Relaxed structures: bilayer Ni2SbTe2

The layers stand free in vacuum.

One layer alone (Ni2SbTe2), relaxed in r2SCAN+rVV10:
5
Lattice="3.8658 0 0 -1.9329 3.3479 0 0 0 29.16" pbc="T T F"
Te 0 2.232 16.058
Ni 0 0 17.308
Sb 1.933 1.116 18.617
Ni 0 0 19.926
Te 0 2.232 21.176
